Relaxed structures: amorphous SiO2/HfO2 with an oxide layer of 75% Ho and 25% Mo

Each slab has the added oxide between SiO2 below and HfO2 above. Learned potentials melted, quenched and relaxed it. DFT then relaxed only its middle, for up to 12 steps.

A slab (Hf24Ho6Mo2O111Si24), relaxed in r2SCAN:
167
Lattice="10.5 0 0 0 10.5 0 0 0 29" pbc="T T F"
O 7.371 4.934 5.101
O 4.651 5.591 5.072
O 1.428 1.684 5.348
O 9.384 2.866 5.342
O 2.756 3.813 5.309
O 6.246 7.569 5.287
O 9.777 0.232 5.612
Si 6.162 5.963 5.59
O 4.251 1.66 5.774
Si 10.389 1.69 5.916
Si 8.045 3.649 5.929
Si 3.29 5.213 5.891
O 2.093 6.323 5.903
O 6.211 10.37 5.913
Si 2.782 2.344 5.996
O 6.855 2.518 5.952
O 8.3 8.687 6.06
Si 6.706 8.83 6.233
O 0.492 8.458 6.25
Si 5.757 1.38 6.388
Si 9.676 9.382 6.496
Si 1.117 7.121 6.942
O 6.214 5.723 7.195
O 8.59 4.231 7.369
O 3.717 4.89 7.421
O 10.267 6.33 7.428
O 10.495 1.789 7.548
O 2.528 2.356 7.615
O 6.161 8.542 7.73
O 5.701 1.542 8
O 9.468 9.701 8.066
O 0.676 4.146 8.232
Si 9.78 4.975 8.194
Si 5.046 5.304 8.227
O 2.06 7.514 8.213
Si 1.121 2.605 8.389
O 5.463 4.045 9.119
O 4.777 6.657 9.092
Si 5.749 7.969 9.213
Si 5.612 2.438 9.297
Si 9.615 9.61 9.634
O 9.309 5.204 9.707
Si 1.646 7.832 9.758
O 0.154 8.425 9.94
O 5.06 9.231 9.929
O 1.372 2.256 9.954
O 6.969 2.167 10.115
O 4.351 1.912 10.151
O 8.166 9.226 10.211
O 9.914 0.502 10.399
O 2.564 9 10.379
O 1.745 6.433 10.525
O 6.652 7.314 10.51
Si 3.973 9.171 11.138
Si 7.742 8.22 11.377
Si 1.489 2.651 11.514
Si 4.279 1.63 11.74
Si 7.067 2.648 11.661
O 0.981 4.191 11.694
O 7.191 4.252 11.73
Ho 9.246 5.147 11.827
Si 1.811 5.652 11.945
O 4.043 0.047 11.998
Si 9.639 0.833 11.967
O 8.866 7.28 12.03
O 8.384 1.839 12.209
O 2.924 2.398 12.204
O 4.247 8.004 12.195
O 3.322 5.315 12.262
O 0.475 1.724 12.42
O 5.674 2.138 12.396
Ho 5.262 6.057 12.402
O 7.075 9.065 12.591
O 0.693 6.34 12.911
O 9.736 10.032 12.89
O 1.685 8.959 13.601
Hf 10.39 8.154 13.73
O 8.594 4.401 13.985
O 5.691 4.693 13.981
Si 7.154 8.623 14.176
O 5.905 7.55 14.293
Ho 3.73 8.77 14.343
Ho 1.006 0.52 14.531
O 8.495 7.86 14.668
O 3.09 6.442 14.823
O 3.298 0.306 14.88
Mo 7.09 4.122 14.889
O 1.164 4.355 15.195
O 6.913 9.806 15.258
O 6.883 2.398 15.358
O 10.451 9.411 15.436
O 9.456 1.565 15.629
O 0.432 6.996 15.646
Mo 1.796 5.831 15.804
O 1.598 1.947 15.987
O 7.171 5.189 16.24
Hf 7.82 0.843 16.34
O 4.269 3.258 16.328
O 4.232 8.371 16.417
Hf 3.428 1.478 16.489
Ho 6.271 7.241 16.598
Ho 10.465 3.024 16.883
Hf 9.849 8.37 17.049
O 5.102 0.521 17.57
O 2.293 5.484 17.551
O 8.313 7.295 17.618
O 9.466 4.717 17.712
O 9.003 10.064 17.68
O 5.158 5.812 17.764
O 2.383 10.413 17.762
O 7.677 1.721 18.137
Hf 4.151 4.057 18.12
Hf 4.066 9.256 18.159
O 2.801 2.539 18.449
O 0.376 7.472 18.523
O 5.882 8.295 18.573
O 0.109 2.002 18.779
O 5.502 3.125 19.14
Hf 9.084 5.972 19.051
Hf 9.09 0.748 19.36
Hf 1.883 1.018 19.382
Hf 5.748 1.237 19.374
O 3.419 7.802 19.398
Hf 1.915 6.439 19.474
Hf 5.393 6.649 19.55
O 7.212 5.665 19.844
O 3.89 0.178 19.906
O 3.682 5.264 19.904
O 7.266 0.056 20.019
O 0.334 5.296 19.993
O 0.301 10.297 19.975
O 2.018 1.232 21.592
O 5.513 1.23 21.586
O 9.022 1.233 21.584
O 2.019 6.48 21.589
O 5.516 6.481 21.589
O 9.019 6.484 21.586
O 2.017 3.958 21.782
O 5.514 3.959 21.778
O 9.015 3.961 21.779
O 2.019 9.207 21.78
O 5.515 9.209 21.785
O 9.018 9.213 21.78
Hf 0.266 5.078 22.072
Hf 3.765 5.079 22.074
Hf 7.265 5.078 22.072
Hf 0.27 10.329 22.073
Hf 3.766 10.327 22.078
Hf 7.266 10.326 22.072
Hf 2.016 2.494 23.174
Hf 5.514 2.493 23.168
Hf 9.016 2.492 23.167
Hf 2.017 7.743 23.172
Hf 5.516 7.742 23.173
Hf 9.018 7.745 23.169
O 0.267 1.203 23.544
O 3.767 1.204 23.547
O 7.267 1.203 23.537
O 0.267 6.455 23.54
O 3.766 6.453 23.544
O 7.268 6.454 23.541
O 0.264 3.644 23.598
O 3.766 3.645 23.6
O 7.263 3.642 23.593
O 0.267 8.896 23.598
O 3.765 8.894 23.604
O 7.267 8.894 23.597

A slab (Hf24Ho6Mo2O111Si24), relaxed in r2SCAN:
167
Lattice="10.5 0 0 0 10.5 0 0 0 30" pbc="T T F"
O 0.847 8.879 5.316
O 0.932 1.259 5.531
O 0.265 6.257 5.643
O 2.784 7.264 5.658
Si 1.23 7.497 6.086
O 1.045 3.868 6.236
Si 0.783 10.255 6.167
O 8.918 4.305 6.305
O 5.348 8.243 6.268
O 4.71 5.647 6.396
Si 10.377 4.962 6.55
Si 4.135 7.156 6.515
Si 1.398 2.364 6.66
O 9.794 10.191 6.763
O 8.168 1.87 6.886
O 2.973 2.084 6.962
O 4.761 0.127 7.052
O 6.418 3.913 7.083
O 2.071 10.156 7.185
Si 7.937 3.423 7.26
Si 5.804 9.42 7.336
O 7.31 9.97 7.268
Si 8.584 0.428 7.51
Si 3.33 0.616 7.592
Si 5.347 4.935 7.711
O 1.03 7.616 7.715
O 0.608 2.029 8.041
O 10.328 5.417 8.112
O 3.703 7.353 8.074
O 4.253 4.157 8.621
O 5.888 6.121 8.733
O 8.192 3.64 8.833
O 5.713 8.797 8.84
Si 0.256 6.779 8.88
O 9.165 0.664 9.032
Si 4.938 7.411 9.13
O 3.46 0.611 9.199
O 9.352 7.437 9.293
Si 10.475 1.567 9.457
Si 4.308 3.586 10.128
O 1.373 6.688 10.08
O 5.421 2.381 10.213
O 1.139 0.904 10.328
O 10.038 2.827 10.374
Si 8.575 3.499 10.395
Si 2.707 1.211 10.511
O 2.892 2.848 10.549
O 4.103 7.403 10.583
Si 9.258 8.381 10.583
O 7.842 9.14 10.634
O 0.03 9.245 10.863
O 8.613 4.973 11.075
O 4.529 4.716 11.216
Si 2.531 7.094 11.156
O 7.668 2.569 11.359
Si 6.159 2.025 11.63
O 6.279 0.362 11.85
O 3.301 0.592 11.847
O 9.333 7.376 11.937
O 2.355 8.423 12.052
Si 7.49 9.778 12.091
O 2.309 5.898 12.314
Si 8.954 5.851 12.367
Ho 4.287 9.411 12.514
O 6.564 8.555 12.776
O 5.365 2.572 12.882
Ho 0.284 9.125 12.944
O 8.746 10.091 12.985
Ho 3.765 4.003 13.079
O 10.273 5.256 13.099
O 7.641 6.069 13.319
Si 1.198 5.917 13.576
O 0.775 0.558 13.852
Si 6.998 7.439 13.933
O 0.91 7.349 14.272
O 2.685 2.497 14.398
O 5.136 4.679 14.556
O 5.544 7.172 14.565
O 4.102 9.328 14.643
O 1.964 5.04 14.682
O 8.008 8.129 14.986
Mo 1.408 1.58 15.107
O 7.735 2.895 15.109
Mo 6.43 4.107 15.6
Si 4.705 8.16 15.563
O 0.043 2.493 15.898
O 7.246 5.479 16.165
O 2.112 0.516 16.341
Ho 1.788 6.418 16.404
Hf 8.62 1.715 16.47
O 3.704 7.289 16.482
Hf 7.825 9.163 16.647
O 9.585 10.403 16.645
O 7.032 0.503 16.698
O 5.76 8.689 16.726
O 5.599 3.309 16.958
O 0.523 8.029 17.268
Hf 0.877 10.082 17.804
Ho 4.878 0.327 17.974
O 0.911 5.396 18.231
O 8.672 2.509 18.263
O 8.371 8.364 18.37
O 2.833 9.448 18.376
O 3.597 2.14 18.515
O 3.605 5.324 18.549
O 6.156 5.402 18.611
Ho 4.96 7.207 18.654
O 0.837 1.494 18.81
O 8.998 5.457 18.775
Hf 10.199 3.788 18.931
Hf 10.143 7.19 18.936
Hf 5.027 3.686 18.985
O 6.041 1.735 19.109
O 5.816 9.408 19.247
O 0.418 9.307 19.567
Hf 2.381 1.99 20.05
Hf 2.351 5.415 20.068
Hf 7.644 2.069 20.158
O 1.167 3.731 20.247
Hf 7.459 5.523 20.153
Hf 2.286 8.856 20.241
Hf 7.465 8.873 20.198
O 1.131 7.025 20.259
O 6.36 7.177 20.397
O 6.441 3.764 20.483
O 3.597 7.261 20.498
O 8.386 0.225 20.568
O 9.008 3.644 20.597
O 3.663 3.707 20.628
O 3.208 0.21 20.668
O 8.892 7.273 20.653
O 2.4 1.975 22.294
O 7.647 1.973 22.29
O 2.395 5.467 22.296
O 7.644 5.467 22.297
O 2.398 8.966 22.297
O 7.647 8.964 22.296
O 4.924 1.968 22.486
O 10.173 1.969 22.491
O 4.922 5.467 22.493
O 10.17 5.468 22.499
O 4.923 8.967 22.491
O 10.173 8.966 22.494
Hf 3.811 0.218 22.779
Hf 9.061 0.218 22.777
Hf 3.807 3.717 22.779
Hf 9.057 3.718 22.783
Hf 3.808 7.215 22.78
Hf 9.058 7.217 22.786
Hf 1.145 1.968 23.878
Hf 6.395 1.968 23.874
Hf 1.144 5.466 23.883
Hf 6.393 5.466 23.881
Hf 1.144 8.966 23.881
Hf 6.393 8.966 23.878
O 2.438 0.22 24.249
O 7.686 0.22 24.244
O 5.247 0.22 24.304
O 10.498 0.219 24.304
O 2.436 3.717 24.252
O 5.245 3.716 24.304
O 7.686 3.716 24.254
O 10.495 3.716 24.31
O 2.435 7.217 24.251
O 5.245 7.218 24.306
O 7.685 7.217 24.256
O 10.495 7.22 24.314
